Relaxed surfaces of SrPtCa3 (Pm-3m)

Miller indices refer to the conventional cell with roughly a = 5.7 Å. A slab's termination, or an adsorbate's site, needn't be the most stable one. Unless it was free, the lattice is the bulk crystal's, which may come from another functional.

A (100) slab (6 Ca, 2 Pt and 2 Sr atoms), relaxed in RPBE with the first 5 atoms held:
10
Lattice="5.814 0 0 0 5.814 0 0 0 24.121" pbc="T T F"
Sr 0 0 6.323
Ca 2.907 2.907 6.587
Ca 2.907 0 9.357
Ca 0 2.907 9.357
Pt 2.907 2.907 9.357
Sr 0 0 12.276
Ca 2.907 2.907 12.277
Pt 2.907 2.907 15.086
Ca 2.907 0 15.199
Ca 0 2.907 15.199

A (100) slab (6 Ca, 2 Pt and 2 Sr atoms), relaxed in RPBE with the first 5 atoms held:
10
Lattice="5.814 0 0 0 5.814 0 0 0 24.121" pbc="T T F"
Ca 2.907 0 6.434
Ca 0 2.907 6.434
Pt 2.907 2.907 6.547
Sr 0 0 9.357
Ca 2.907 2.907 9.357
Pt 2.907 2.907 12.239
Ca 2.907 0 12.356
Ca 0 2.907 12.356
Ca 2.907 2.907 15.035
Sr 0 0 15.404

A (100) slab with H added as an adsorbate (6 Ca, 1 H, 2 Pt and 2 Sr atoms), relaxed in RPBE with the first 5 atoms held:
11
Lattice="5.814 0 0 0 5.814 0 0 0 24.121" pbc="T T F"
Ca 2.907 0 6.434
Ca 0 2.907 6.434
Pt 2.907 2.907 6.547
Sr 0 0 9.357
Ca 2.907 2.907 9.357
Pt 2.915 2.907 12.223
Ca 2.896 0 12.281
Ca 0.005 2.907 12.471
H 0.289 2.907 15.037
Ca 2.729 2.907 14.993
Sr 5.76 0 15.25

A (100) slab with H added as an adsorbate (6 Ca, 1 H, 2 Pt and 2 Sr atoms), relaxed in RPBE with the first 5 atoms held:
11
Lattice="5.814 0 0 0 5.814 0 0 0 24.121" pbc="T T F"
Ca 2.907 0 6.434
Ca 0 2.907 6.434
Pt 2.907 2.907 6.547
Sr 0 0 9.357
Ca 2.907 2.907 9.357
Pt 2.907 2.907 12.228
Ca 2.907 0 12.286
Ca 0 2.907 12.467
H 0 2.907 15.049
Ca 2.907 2.907 14.998
Sr 0 0 15.231
